Relaxed structures: Ti2V3Fe

In Ti2V3Fe, every Fe atom was replaced by Cu or Mo. Each began in the structure of Ti2V3Fe, and the atoms and the lattice relaxed within its symmetry.

Ti2V3Fe (R-3m), relaxed in PBEsol (our DFT code):
{"group": "R-3m", "cell": {"a": 4.966, "c": 11.547}, "sites": [["Fe", "3a", 0, 0, 0], ["Ti", "6c", 0, 0, 0.3747], ["V", "9d", 0, 0.5, 0.5]]}

Ti2V3Fe (R-3m), relaxed in optB88-vdW (VASP):
{"group": "R-3m", "cell": {"a": 5.019, "c": 11.596}, "sites": [["Fe", "3a", 0, 0, 0], ["Ti", "6c", 0, 0, 0.3748], ["V", "9d", 0, 0.5, 0.5]]}

Ti2V3Fe (R-3m), relaxed in TM (VASP):
{"group": "R-3m", "cell": {"a": 5.015, "c": 11.579}, "sites": [["Fe", "3a", 0, 0, 0], ["Ti", "6c", 0, 0, 0.3748], ["V", "9d", 0, 0.5, 0.5]]}

Ti2V3Fe (R-3m), relaxed in HSE06 (our DFT code):
{"group": "R-3m", "cell": {"a": 5.07, "c": 11.175}, "sites": [["Fe", "3a", 0, 0, 0], ["Ti", "6c", 0, 0, 0.3747], ["V", "9d", 0, 0.5, 0.5]]}

Ti2V3Fe (R-3m), relaxed in HSEsol (our DFT code):
{"group": "R-3m", "cell": {"a": 5.026, "c": 11.089}, "sites": [["Fe", "3a", 0, 0, 0], ["Ti", "6c", 0, 0, 0.3746], ["V", "9d", 0, 0.5, 0.5]]}

Ti2V3Fe (R-3m), relaxed in LDA (CP2K):
{"group": "R-3m", "cell": {"a": 4.911, "c": 11.465}, "sites": [["Fe", "3a", 0, 0, 0], ["Ti", "6c", 0, 0, 0.3745], ["V", "9d", 0, 0.5, 0.5]]}

Ti2V3Cu (R-3m), relaxed in PBEsol (our DFT code):
{"group": "R-3m", "cell": {"a": 4.804, "c": 12.617}, "sites": [["Cu", "3a", 0, 0, 0], ["Ti", "6c", 0, 0, 0.3712], ["V", "9d", 0, 0.5, 0.5]]}

Ti2V3Cu (R-3m), relaxed in TM (VASP):
{"group": "R-3m", "cell": {"a": 4.858, "c": 12.625}, "sites": [["Cu", "3a", 0, 0, 0], ["Ti", "6c", 0, 0, 0.3716], ["V", "9d", 0, 0.5, 0.5]]}

Ti2V3Cu (R-3m), relaxed in HSE06 (our DFT code):
{"group": "R-3m", "cell": {"a": 4.817, "c": 12.719}, "sites": [["Cu", "3a", 0, 0, 0], ["Ti", "6c", 0, 0, 0.3702], ["V", "9d", 0, 0.5, 0.5]]}

Ti2V3Cu (R-3m), relaxed in HSEsol (our DFT code):
{"group": "R-3m", "cell": {"a": 4.769, "c": 12.622}, "sites": [["Cu", "3a", 0, 0, 0], ["Ti", "6c", 0, 0, 0.3701], ["V", "9d", 0, 0.5, 0.5]]}

Ti2V3Cu (R-3m), relaxed in LDA (CP2K):
{"group": "R-3m", "cell": {"a": 4.746, "c": 12.545}, "sites": [["Cu", "3a", 0, 0, 0], ["Ti", "6c", 0, 0, 0.371], ["V", "9d", 0, 0.5, 0.5]]}

Ti2V3Mo (R-3m), relaxed in PBEsol (our DFT code):
{"group": "R-3m", "cell": {"a": 5.087, "c": 11.952}, "sites": [["Mo", "3a", 0, 0, 0], ["Ti", "6c", 0, 0, 0.3749], ["V", "9d", 0, 0.5, 0.5]]}

Ti2V3Mo (R-3m), relaxed in optB88-vdW (VASP):
{"group": "R-3m", "cell": {"a": 5.124, "c": 12.092}, "sites": [["Mo", "3a", 0, 0, 0], ["Ti", "6c", 0, 0, 0.375], ["V", "9d", 0, 0.5, 0.5]]}

Ti2V3Mo (R-3m), relaxed in TM (VASP):
{"group": "R-3m", "cell": {"a": 5.129, "c": 12.045}, "sites": [["Mo", "3a", 0, 0, 0], ["Ti", "6c", 0, 0, 0.375], ["V", "9d", 0, 0.5, 0.5]]}

Ti2V3Mo (R-3m), relaxed in HSE06 (our DFT code):
{"group": "R-3m", "cell": {"a": 5.133, "c": 11.828}, "sites": [["Mo", "3a", 0, 0, 0], ["Ti", "6c", 0, 0, 0.3748], ["V", "9d", 0, 0.5, 0.5]]}

Ti2V3Mo (R-3m), relaxed in HSEsol (our DFT code):
{"group": "R-3m", "cell": {"a": 5.089, "c": 11.746}, "sites": [["Mo", "3a", 0, 0, 0], ["Ti", "6c", 0, 0, 0.3748], ["V", "9d", 0, 0.5, 0.5]]}

Ti2V3Mo (R-3m), relaxed in LDA (CP2K):
{"group": "R-3m", "cell": {"a": 5.038, "c": 11.837}, "sites": [["Mo", "3a", 0, 0, 0], ["Ti", "6c", 0, 0, 0.375], ["V", "9d", 0, 0.5, 0.5]]}
